Relaxed point defects in Be2SeS (I-42d)

Each is one defect in a periodic cell, named by the atoms that it adds and removes. Nearby atoms may have rearranged, and its site needn't be the most stable one. Unless it was free, the lattice is the bulk crystal's, which may come from another functional.

Li in place of one Be atom (Be31LiS16Se16, charge +1), relaxed in r2SCAN:
64
Lattice="-10.0304 0 0 0 -10.0304 0 -5.0152 -5.0152 10.0229" pbc="T T T"
Se -5.06 -5.058 0.016
Se -10.025 -5.021 0.046
S -7.175 -7.982 0.484
Be -6.243 -1.207 1.085
Li -9.177 -8.753 1.235
Be -1.4 -1.283 1.203
Be -3.583 -8.779 1.253
Be -1.404 -6.239 1.305
Be -8.613 -3.764 1.254
Be -3.736 -3.756 1.255
Be -6.232 -6.311 1.416
S -7.201 -9.551 1.99
S -2.482 -10.045 2.518
S -7.508 -5.039 2.527
S -2.535 -4.936 2.513
Se -10.025 -2.507 2.465
Se -5.066 -2.457 2.496
Se -4.803 -7.451 2.591
Se -10.192 -7.372 2.665
Be -3.77 -11.181 3.74
Be -6.152 -8.733 3.708
Be -6.271 -3.851 3.741
Be -11.345 -8.821 3.794
Be -8.815 -6.143 3.799
Be -3.666 -6.102 3.839
Be -11.298 -3.836 3.762
Be -9.108 -11.457 4.038
Se -7.542 -12.527 4.998
Se -2.522 -12.524 5.013
S -5.044 -10.026 4.968
Se -7.528 -7.539 4.972
S -10.056 -4.974 5.045
S -5.005 -4.986 5.021
S -10.081 -10.02 5.052
Se -12.549 -7.51 5.106
Be -6.223 -11.253 6.229
Be -3.897 -8.775 6.245
Be -6.175 -6.283 6.22
Be -11.238 -11.314 6.303
Be -8.848 -8.784 6.264
Be -11.188 -6.258 6.308
Be -8.909 -3.767 6.284
Be -3.832 -3.758 6.269
Se -7.535 -5.032 7.429
S -5.067 -12.553 7.482
Se -12.559 -10.044 7.539
Se -7.535 -10.046 7.524
S -10.021 -7.558 7.514
S -5.042 -7.566 7.489
S -10.054 -12.545 7.562
Se -12.537 -5.004 7.563
Be -14.118 -11.124 8.503
Be -6.331 -13.749 8.733
Be -13.83 -6.395 8.729
Be -8.681 -6.441 8.691
Be -11.155 -13.837 8.814
Be -8.783 -11.385 8.791
Be -11.289 -8.688 8.789
Be -6.28 -8.701 8.77
Se -5.173 -5.162 9.871
Se -9.815 -5.094 9.944
S -7.502 -12.528 10.016
S -7.546 -7.604 10.02
S -12.529 -7.505 10.007
